Relaxed point defects in MgMo2O7 (P21/c)

Each is one defect in a periodic cell, named by the atoms that it adds and removes. Nearby atoms may have rearranged, and its site needn't be the most stable one. Unless it was free, the lattice is the bulk crystal's, which may come from another functional.

One interstitial B atom (BMg8Mo16O56, charge +3), loosely relaxed in r2SCAN:
81
Lattice="8.1413 -5.7057 0.0191 8.1413 5.7057 0.0191 1.7475 0 13.6426" pbc="T T T"
O 8.569 2.211 0.733
O 8.797 -3.662 0.913
O 3.411 -0.312 0.863
O 13.9 -0.596 1.113
Mg 7.191 3.702 1.083
O 5.906 -3.501 1.277
Mg 7.478 -2.123 1.275
Mo 1.62 0.612 1.281
O 5.98 -0.733 1.591
O 8.824 -0.502 1.581
O 11.366 1.01 1.689
Mo 9.485 1.075 1.734
O 8.674 5.002 1.659
O 4.987 1.869 1.755
Mo 13.239 0.816 1.911
Mo 4.623 0.086 2.179
O 2.46 0.987 2.761
O 6.741 2.968 3.03
B 5.404 2.29 3.122
O 7.692 -2.405 3.263
O 9.074 1.694 3.32
O 3.999 -1.303 3.482
O 13.608 0.681 3.593
O 12.556 -2.442 3.7
O 5.379 1.033 3.828
Mo 7.925 3.247 4.528
Mo 8.022 -2.271 4.94
O 9.75 3.67 4.955
O 9.913 -2.267 5.143
Mo 3.466 -1.895 5.119
O 15.372 -0.99 5.084
Mo 11.776 -2.27 5.317
O 12.369 2.308 5.361
O 7.263 -0.82 5.508
Mg 13.947 0.635 5.59
O 7.331 2.102 5.629
O 7.236 -3.626 5.707
Mg 5.838 0.616 5.78
O 12.499 -0.809 5.974
O 4.306 2.07 6.036
O 4.279 -0.684 6.087
O 10.969 3.532 7.622
O 13.895 0.711 7.678
O 10.99 -2.164 7.795
O 5.833 0.698 7.873
O 10.958 0.759 8.033
Mg 4.278 -0.703 8.215
Mg 12.431 -0.7 8.173
O 2.829 0.759 8.153
O 8.404 -3.55 8.33
O 5.699 -2.191 8.263
O 13.875 -2.184 8.362
O 8.408 2.157 8.397
Mo 6.538 -3.675 8.602
Mo 10.257 2.228 8.591
Mo 10.232 -3.48 8.703
Mo 6.562 2.061 8.779
O 8.464 4.842 10.137
O 8.618 -1.142 10.173
O 12.281 -0.545 10.191
O 4.266 -0.558 10.302
O 14.423 1.697 10.258
O 10.679 2.443 10.254
O 10.589 -3.33 10.381
O 6.313 1.782 10.432
Mo 8.32 -0.734 11.788
Mo 16.342 -0.612 11.807
Mo 12.652 -0.621 11.874
Mo 4.622 -0.67 11.972
O 6.466 -0.756 12.123
O 8.996 0.833 12.069
O 8.967 -4.825 12.225
O 14.494 -0.599 12.157
Mg 10.473 2.223 12.268
Mg 10.488 -3.456 12.379
O 12.022 -2.099 12.503
O 12.069 3.563 12.505
O 11.835 0.695 12.72
O 9.043 3.765 12.672
O 9.163 -1.918 12.84
O 3.648 0.652 12.816

One interstitial B atom (BMg8Mo16O56, charge +1), loosely relaxed in r2SCAN:
81
Lattice="8.1413 -5.7057 0.0191 8.1413 5.7057 0.0191 1.7475 0 13.6426" pbc="T T T"
O 8.575 2.374 0.685
O 8.842 -3.474 0.832
O 5.944 -0.585 0.995
Mg 7.073 3.788 1.122
Mg 7.451 -1.975 1.183
O 5.748 2.203 1.178
O 5.872 -3.436 1.324
O 8.628 5.137 1.354
O 3.276 0.609 1.516
O 8.745 -0.412 1.573
Mo 9.543 -4.846 1.722
O 13.591 -0.595 1.778
Mo 5.126 0.722 1.809
Mo 9.353 1.205 1.765
O 11.179 1.187 1.82
Mo 13.057 1.31 2.359
B 13.832 -1.01 3.134
O 7.566 -2.288 3.2
O 6.867 3.843 3.225
O 8.733 1.835 3.303
O 9.305 -4.513 3.369
O 5.507 0.603 3.494
O 12.373 2.711 3.602
O 12.597 -1.843 3.664
O 13.805 0.273 3.876
Mo 8.002 3.271 4.711
Mo 8.076 -2.272 4.842
O 9.977 -2.09 5.023
O 9.861 3.216 5.136
Mo 11.839 -2.203 5.238
Mo 11.762 3.096 5.273
O 7.367 -0.845 5.507
Mg 5.766 0.465 5.51
O 4.225 1.913 5.579
O 7.136 2.056 5.568
O 7.576 4.725 5.571
O 7.333 -3.619 5.678
O 4.417 -1.088 5.778
Mg 14.216 0.465 5.811
O 12.368 1.668 6.009
O 12.728 -1.011 6.17
O 5.76 0.565 7.611
O 11.06 -2.28 7.674
O 11.02 3.379 7.696
O 14.097 0.561 7.895
Mg 4.304 -0.861 7.975
O 2.859 0.642 8.016
O 5.781 -2.31 8.185
Mg 12.516 -0.806 8.214
O 10.984 0.609 8.189
O 8.398 2.009 8.225
O 8.495 -3.574 8.389
O 13.854 -2.378 8.382
Mo 10.338 -3.585 8.622
Mo 6.552 1.832 8.595
Mo 10.22 2.094 8.613
Mo 6.643 -3.717 8.704
O 4.284 -0.699 9.996
O 16.474 -0.745 10.135
O 8.534 -0.967 10.197
O 12.463 -0.569 10.201
O 6.361 1.411 10.226
O 10.751 -3.375 10.284
O 10.446 2.376 10.296
O 14.51 1.813 10.389
Mo 4.567 -0.679 11.703
Mo 8.247 -0.682 11.843
Mo 16.308 -0.449 11.799
Mo 12.69 -0.525 11.914
O 6.384 -0.822 12.131
O 9.034 -4.708 12.177
O 8.874 0.895 12.195
Mg 10.62 -3.425 12.344
O 14.507 -0.378 12.328
Mg 10.351 2.313 12.312
O 3.813 0.721 12.44
O 11.903 3.651 12.373
O 12.093 -2.017 12.536
O 11.748 0.77 12.615
O 9.212 -1.905 12.731
O 8.911 3.905 12.676

One interstitial B atom (BMg8Mo16O56, charge -1), loosely relaxed in r2SCAN:
81
Lattice="8.1413 -5.7057 0.0191 8.1413 5.7057 0.0191 1.7475 0 13.6426" pbc="T T T"
O 9.058 -3.72 0.895
O 8.72 2.061 0.922
O 14.247 -0.489 1.007
O 11.845 1.144 1.089
O 6.437 -0.512 1.167
Mo 9.94 0.859 1.205
O 5.863 2.245 1.213
Mg 7.354 3.648 1.21
O 6.269 -3.375 1.302
O 3.574 0.458 1.336
O 9.001 4.852 1.258
Mg 7.823 -2.096 1.373
Mo 1.704 0.595 1.671
O 9.552 -1.006 1.768
Mo 5.358 0.71 1.821
Mo 13.52 0.929 1.79
B 10.21 -0.741 3.021
O 10.247 0.632 3.16
O 7.425 3.502 3.238
O 9.624 -4.925 3.354
O 7.626 -2.199 3.374
O 3.536 -1.844 3.413
O 5.504 0.74 3.535
O 13.578 0.714 3.516
O 10.907 -1.651 3.719
Mo 7.674 3.617 4.948
Mo 7.632 -2.051 5.114
Mo 11.376 3.615 5.084
O 9.493 3.519 5.35
O 3.76 1.993 5.362
O 15.188 -0.589 5.523
O 12.123 2.128 5.528
Mo 11.245 -2.121 5.604
O 6.859 -0.566 5.577
Mg 5.389 0.8 5.577
Mg 13.629 0.755 5.585
O 6.782 2.34 5.75
O 6.821 -3.447 5.836
O 9.315 -1.996 5.77
O 4.059 -0.773 5.943
O 12.307 -0.729 6.036
O 11.064 -2.384 7.693
O 5.502 0.83 7.703
O 13.75 0.775 7.757
O 10.965 3.399 7.926
O 5.796 -2.067 8.102
Mg 4.237 -0.8 8.051
Mg 12.381 -0.699 8.115
O 10.788 0.605 8.085
O 2.71 0.537 8.163
O 13.867 -2.084 8.339
O 8.3 2.097 8.289
O 8.378 -3.598 8.359
Mo 6.508 -3.599 8.537
Mo 6.43 2.063 8.595
Mo 10.232 -3.651 8.727
Mo 10.125 2.076 8.69
O 4.443 -0.81 10.1
O 12.293 -0.56 10.152
O 6.231 1.715 10.245
O 14.372 1.942 10.233
O 8.608 4.732 10.245
O 10.579 -3.377 10.412
O 8.629 -1.085 10.362
O 10.455 2.14 10.387
Mo 4.712 -0.876 11.801
Mo 12.759 -0.742 11.809
Mo 16.476 -0.697 11.922
Mo 8.404 -0.819 12.017
O 14.609 -0.637 12.103
O 9.114 -4.894 12.278
O 6.525 -0.898 12.297
O 9.01 0.774 12.33
Mg 10.699 -3.614 12.417
O 12.272 -2.282 12.426
Mg 10.476 2.158 12.377
O 12.09 3.395 12.425
O 3.883 0.487 12.516
O 11.883 0.498 12.826
O 9.15 3.651 12.755
O 9.444 -1.998 12.876

One interstitial B atom (BMg8Mo16O56, atomic moments summing to 0.9 μB), loosely relaxed in r2SCAN:
81
Lattice="8.1413 -5.7057 0.0191 8.1413 5.7057 0.0191 1.7475 0 13.6426" pbc="T T T"
O 9.069 -3.714 0.907
O 8.725 2.071 0.916
O 14.24 -0.486 0.981
O 11.846 1.156 1.081
O 6.444 -0.52 1.168
Mo 9.942 0.87 1.194
O 5.871 2.236 1.224
Mg 7.352 3.653 1.218
O 6.278 -3.376 1.319
O 3.577 0.454 1.343
O 8.997 4.865 1.278
Mg 7.824 -2.097 1.368
Mo 1.711 0.601 1.692
O 9.548 -1.002 1.756
Mo 5.363 0.7 1.826
Mo 13.519 0.927 1.779
B 10.198 -0.731 3.002
O 10.254 0.632 3.153
O 7.42 3.506 3.248
O 9.639 -4.906 3.376
O 7.668 -2.209 3.399
O 3.537 -1.839 3.428
O 5.511 0.722 3.543
O 13.568 0.69 3.505
O 10.874 -1.654 3.719
Mo 7.674 3.614 4.954
Mo 7.646 -2.086 5.131
Mo 11.375 3.621 5.096
O 3.805 2.024 5.367
O 9.494 3.523 5.354
O 15.174 -0.597 5.537
O 12.132 2.137 5.54
Mo 11.238 -2.123 5.56
O 6.862 -0.614 5.593
Mg 13.615 0.741 5.551
Mg 5.419 0.781 5.575
O 9.321 -2.033 5.835
O 6.792 2.326 5.753
O 6.823 -3.468 5.851
O 4.05 -0.754 5.953
O 12.296 -0.748 6.035
O 5.492 0.835 7.701
O 11.104 -2.353 7.77
O 13.733 0.783 7.754
O 10.957 3.419 7.924
O 5.779 -2.077 8.088
Mg 4.218 -0.781 8.052
Mg 12.388 -0.69 8.136
O 10.803 0.618 8.075
O 2.684 0.589 8.191
O 13.87 -2.08 8.345
O 8.3 2.092 8.274
O 8.391 -3.601 8.364
Mo 6.485 -3.597 8.516
Mo 6.435 2.065 8.589
Mo 10.207 -3.599 8.713
Mo 10.124 2.084 8.678
O 4.442 -0.8 10.087
O 12.286 -0.548 10.165
O 6.239 1.715 10.236
O 14.341 1.926 10.197
O 8.634 -1.119 10.347
O 8.6 4.737 10.256
O 10.584 -3.412 10.383
O 10.445 2.146 10.374
Mo 4.712 -0.87 11.789
Mo 12.757 -0.741 11.817
Mo 16.474 -0.697 11.932
Mo 8.406 -0.832 12.002
O 14.601 -0.634 12.103
O 9.113 -4.893 12.275
O 6.527 -0.904 12.277
O 9.019 0.757 12.307
Mg 10.7 -3.625 12.443
O 12.261 -2.281 12.419
Mg 10.472 2.161 12.364
O 12.086 3.403 12.406
O 3.886 0.493 12.503
O 11.885 0.504 12.82
O 9.151 3.653 12.753
O 9.441 -2.012 12.863

One interstitial B atom (BMg8Mo16O56, charge +2, atomic moments summing to 0.9 μB), loosely relaxed in r2SCAN:
81
Lattice="8.1413 -5.7057 0.0191 8.1413 5.7057 0.0191 1.7475 0 13.6426" pbc="T T T"
O 3.333 -0.216 0.831
O 8.598 2.172 0.754
O 8.869 -3.646 0.888
O 13.902 -0.633 1.096
Mg 7.241 3.694 1.109
O 5.934 -3.543 1.253
Mg 7.512 -2.161 1.264
Mo 1.663 0.602 1.353
O 6.009 -0.772 1.53
O 8.859 -0.549 1.59
O 11.384 0.989 1.681
O 5.027 1.909 1.733
O 8.668 5.007 1.714
Mo 9.501 1.037 1.771
Mo 13.254 0.787 1.892
Mo 4.705 0.069 2.213
O 2.41 1.023 2.854
O 6.791 3 3.032
B 5.442 2.304 3.06
O 7.654 -2.443 3.263
O 9.094 1.613 3.357
O 3.954 -1.346 3.5
O 13.618 0.661 3.576
O 12.574 -2.395 3.674
O 5.425 1.06 3.811
Mo 7.903 3.313 4.565
Mo 8.003 -2.275 4.93
O 9.704 3.687 4.975
O 9.893 -2.255 5.118
Mo 3.466 -1.903 5.129
O 15.312 -0.944 5.126
Mo 11.765 -2.25 5.261
O 12.379 2.291 5.374
O 7.249 -0.814 5.478
Mg 13.884 0.678 5.582
O 7.224 -3.621 5.726
Mg 5.821 0.634 5.748
O 7.297 2.149 5.66
O 12.435 -0.781 5.966
O 4.279 2.101 6.011
O 4.293 -0.666 6.09
O 10.99 3.549 7.639
O 13.874 0.714 7.664
O 10.958 -2.158 7.849
O 5.847 0.716 7.845
O 10.952 0.774 8.031
Mg 12.405 -0.699 8.136
Mg 4.31 -0.69 8.209
O 2.856 0.762 8.198
O 8.397 -3.591 8.336
O 5.714 -2.192 8.253
O 13.876 -2.154 8.263
O 8.42 2.198 8.366
Mo 6.528 -3.687 8.594
Mo 10.262 2.246 8.598
Mo 10.219 -3.493 8.736
Mo 6.567 2.105 8.718
O 12.314 -0.586 10.14
O 8.569 -1.125 10.203
O 14.398 1.674 10.244
O 8.5 4.835 10.167
O 4.336 -0.585 10.303
O 10.659 2.432 10.27
O 10.531 -3.337 10.421
O 6.309 1.875 10.374
Mo 8.309 -0.724 11.828
Mo 12.663 -0.653 11.831
Mo 16.354 -0.633 11.837
Mo 4.608 -0.677 12.002
O 14.5 -0.651 12.144
O 9.007 0.838 12.108
O 6.471 -0.713 12.172
O 8.909 -4.816 12.254
Mg 10.491 2.212 12.297
Mg 10.476 -3.483 12.423
O 12.018 -2.121 12.46
O 12.077 3.53 12.502
O 3.543 0.595 12.738
O 11.853 0.671 12.66
O 9.08 3.763 12.707
O 9.161 -1.93 12.851
